Relaxed structures from a DFT study of the recoil ejection of OH from the surface of 4H-SiC(0001), with one OH on each top Si atom

They can include metastable forms, forms that only their symmetry keeps from distorting, and reference structures, such as a clean host or a free molecule. Many lattices were held, and may come from another functional. Learned potentials proposed many of the starting structures, and made any amorphous part.

A slab (48 C, 24 H, 12 O and 48 Si atoms), relaxed in r2SCAN with the first 36 atoms held:
132
Lattice="10.6518 0 0 -5.3259 9.2248 0 0 0 25.3" pbc="T T F"
H 0 0 2
H 5.326 0 2
H 2.663 1.538 2
H 7.989 1.538 2
H 0 3.075 2
H 5.326 3.075 2
H -2.663 4.613 2
H 2.663 4.613 2
H 0 6.15 2
H 5.326 6.15 2
H -2.663 7.688 2
H 2.663 7.688 2
C 0 0 3.098
C 5.326 0 3.098
C 2.663 1.537 3.098
C 7.989 1.537 3.098
C 0 3.075 3.098
C 5.326 3.075 3.098
C -2.663 4.612 3.098
C 2.663 4.612 3.098
C 0 6.15 3.098
C 5.326 6.15 3.098
C -2.663 7.687 3.098
C 2.663 7.687 3.098
Si 3.551 0 3.729
Si 8.877 0 3.729
Si 0.888 1.537 3.729
Si 6.213 1.537 3.729
Si -1.775 3.075 3.729
Si 3.551 3.075 3.729
Si 0.888 4.612 3.729
Si 6.213 4.612 3.729
Si -1.775 6.15 3.729
Si 3.551 6.15 3.729
Si -4.438 7.687 3.729
Si 0.888 7.687 3.729
C 3.551 0.001 5.617
C 8.877 0.001 5.617
C 0.888 1.536 5.617
C 6.214 1.536 5.617
C -1.775 3.076 5.617
C 3.551 3.076 5.617
C 0.888 4.611 5.617
C 6.214 4.611 5.617
C -1.775 6.151 5.617
C 3.551 6.151 5.617
C -4.438 7.686 5.617
C 0.888 7.686 5.617
Si 2.663 1.539 6.245
Si 7.989 1.539 6.245
Si 0 3.073 6.245
Si 5.326 3.073 6.245
Si -2.662 4.614 6.245
Si 2.664 4.614 6.245
Si 0.001 6.148 6.245
Si 5.326 6.148 6.245
Si -2.662 7.689 6.245
Si 2.663 7.689 6.245
Si -5.325 9.223 6.245
Si 0.001 9.223 6.245
C 2.664 1.541 8.129
C 7.99 1.541 8.129
C 0.001 3.07 8.129
C 5.327 3.07 8.129
C -2.662 4.616 8.129
C 2.664 4.616 8.129
C 0.001 6.145 8.129
C 5.327 6.145 8.129
C -2.662 7.691 8.129
C 2.664 7.691 8.129
C 0.001 9.22 8.129
C 5.327 9.22 8.129
Si 1.776 0.006 8.763
Si 7.102 0.006 8.763
Si 4.439 1.531 8.763
Si 9.765 1.531 8.763
Si 1.776 3.08 8.763
Si 7.102 3.08 8.763
Si -0.887 4.606 8.763
Si 4.439 4.606 8.763
Si -3.55 6.155 8.763
Si 1.776 6.155 8.763
Si -0.887 7.681 8.763
Si 4.439 7.681 8.763
C 1.782 0.016 10.656
C 7.108 0.016 10.655
C 4.446 1.521 10.656
C 9.771 1.521 10.655
C 1.783 3.091 10.655
C 7.108 3.091 10.656
C -0.88 4.596 10.655
C 4.446 4.596 10.656
C -3.543 6.166 10.656
C 1.783 6.166 10.655
C -0.88 7.671 10.655
C 4.446 7.671 10.656
Si 2.678 1.557 11.263
Si 8.003 1.556 11.263
Si 0.015 3.055 11.263
Si 5.341 3.055 11.263
Si -2.648 4.631 11.263
Si 2.677 4.631 11.263
Si 0.015 6.13 11.263
Si 5.34 6.13 11.263
Si -2.648 7.706 11.263
Si 2.677 7.706 11.263
Si -5.311 9.205 11.263
Si 0.015 9.205 11.263
O 2.779 1.635 12.914
O 8.105 1.634 12.914
O 0.116 2.978 12.914
O 5.442 2.976 12.914
O -2.547 4.709 12.914
O 2.778 4.709 12.914
O 0.116 6.052 12.914
O 5.442 6.053 12.914
O -2.546 7.785 12.914
O 2.778 7.784 12.914
O -5.211 9.128 12.914
O 0.116 9.127 12.914
H 1.978 2.006 13.325
H 7.303 2.001 13.326
H -0.686 2.61 13.325
H 4.642 2.607 13.326
H 1.976 5.077 13.325
H 7.302 5.073 13.327
H -0.686 5.686 13.326
H 4.639 5.688 13.326
H -3.347 8.152 13.326
H 1.976 8.151 13.325
H -0.685 8.758 13.325
H 4.64 8.762 13.326
